Relaxed structures: R-3c Cr2O3(0001) on R-3c Ga2O3(0001)

1 cell of Cr2O3(0001) on 1 of Ga2O3(0001), with [2-1-10] along [1-210]; the film is strained by +0.9% and +0.9% in the plane and −0.5% along its normal. The learned potential PET-MAD placed the film on the substrate, for up to three pairs of terminations. DFT then relaxed up to 6 Å on each side of the interface, with the rest of the substrate held and the rest of the film rigid, and the same atoms of each slab alone.

The interface (16 Cr, 16 Ga and 48 O atoms), relaxed in r2SCAN+rVV10:
80
Lattice="4.9855 0 0 -2.4927 4.3175 0 0 0 48" pbc="T T F"
Ga 0 2.878 7.044
O 1.554 0.06 7.179
O 4.155 1.317 7.179
O 1.766 2.94 7.178
Ga 2.492 1.438 8.068
Ga 4.985 0 8.421
O 3.268 0.106 9.418
O 0.952 1.434 9.419
O 3.258 2.776 9.418
Ga -0.001 2.879 10.274
Ga 2.493 1.44 10.837
O -0.756 1.568 11.668
O 1.513 2.878 11.668
O -0.756 4.188 11.668
Ga 0 0 12.493
Ga 0 2.878 13.081
O 3.473 0 13.905
O 0.756 1.31 13.905
O -1.736 3.008 13.905
Ga 2.493 1.439 14.729
Ga 0 0 15.318
O 1.736 0.129 16.142
O 4.005 1.439 16.142
O 1.736 2.749 16.142
Ga 0 2.878 16.966
Ga 2.493 1.439 17.555
O 0.758 1.568 18.377
O -1.513 2.878 18.377
O 0.756 4.19 18.377
Ga 0 0 19.192
Ga 0.001 2.879 19.789
O -0.754 1.31 20.606
O 1.737 3.01 20.606
O -0.98 4.317 20.606
Ga 2.494 1.44 21.408
Ga 0.001 0.001 22.028
O 3.25 0.126 22.833
O 0.979 1.442 22.833
O 3.254 2.752 22.832
Ga 0.002 2.879 23.676
Cr 2.495 1.44 24.186
O -0.756 1.564 25.068
O 1.52 2.881 25.068
O -0.759 4.193 25.068
Cr 0.002 0.001 26.008
Cr 0.002 2.879 26.389
O 3.46 0.004 27.319
O 0.768 1.323 27.319
O -1.729 2.995 27.319
Cr 2.495 1.44 28.251
Cr 0.002 0.001 28.631
O 1.727 0.114 29.563
O 4.028 1.439 29.563
O 1.73 2.769 29.563
Cr 0.002 2.88 30.5
Cr 2.495 1.44 30.883
O 0.767 1.552 31.821
O -1.531 2.882 31.82
O 0.77 4.206 31.821
Cr 0.002 0.001 32.761
Cr 0.002 2.88 33.141
O -0.763 1.329 34.081
O 1.727 2.993 34.081
O -0.957 4.317 34.081
Cr 2.495 1.441 35.018
Cr 0.002 0.001 35.401
O 3.26 0.113 36.339
O 0.962 1.442 36.338
O 3.263 2.767 36.339
Cr 0.002 2.88 37.167
Cr 2.495 1.44 37.754
O -0.764 1.544 38.596
O 1.543 2.884 38.597
O -0.77 4.212 38.598
Cr 0.003 0.001 39.59
Cr 0.003 2.878 39.945
O 0.728 1.377 40.835
O -1.66 3.001 40.836
O 0.939 4.258 40.833
Cr 2.496 1.441 40.974

The strained slab of R-3c Cr2O3(0001) alone (16 Cr and 24 O atoms), relaxed in r2SCAN+rVV10:
40
Lattice="4.9855 0 0 -2.4927 4.3175 0 0 0 30.24" pbc="T T F"
Cr 2.494 1.441 6.835
O -0.75 1.498 7.247
O 1.573 2.92 7.247
O -0.82 4.221 7.247
Cr 0.001 0.002 8.23
Cr 0.001 2.88 8.459
O 0.766 1.35 9.487
O -1.706 2.982 9.487
O 0.944 4.306 9.488
Cr 2.495 1.441 10.426
Cr 0.002 0.002 10.799
O 1.727 0.115 11.733
O 4.028 1.439 11.732
O 1.73 2.769 11.733
Cr 0.002 2.88 12.67
Cr 2.495 1.441 13.053
O 0.767 1.552 13.991
O -1.531 2.882 13.99
O 0.77 4.206 13.99
Cr 0.002 0.002 14.93
Cr 0.002 2.88 15.31
O 1.535 0 16.25
O -0.763 1.33 16.251
O 1.727 2.993 16.25
Cr 2.495 1.441 17.188
Cr 0.002 0.001 17.57
O 3.26 0.113 18.508
O 0.962 1.443 18.507
O 3.263 2.767 18.508
Cr 0.002 2.88 19.337
Cr 2.495 1.44 19.923
O -0.764 1.544 20.766
O 1.543 2.884 20.767
O -0.77 4.212 20.768
Cr 0.003 0.001 21.76
Cr 0.003 2.878 22.114
O 0.728 1.377 23.005
O -1.66 3.001 23.005
O 0.939 4.258 23.003
Cr 2.496 1.441 23.144
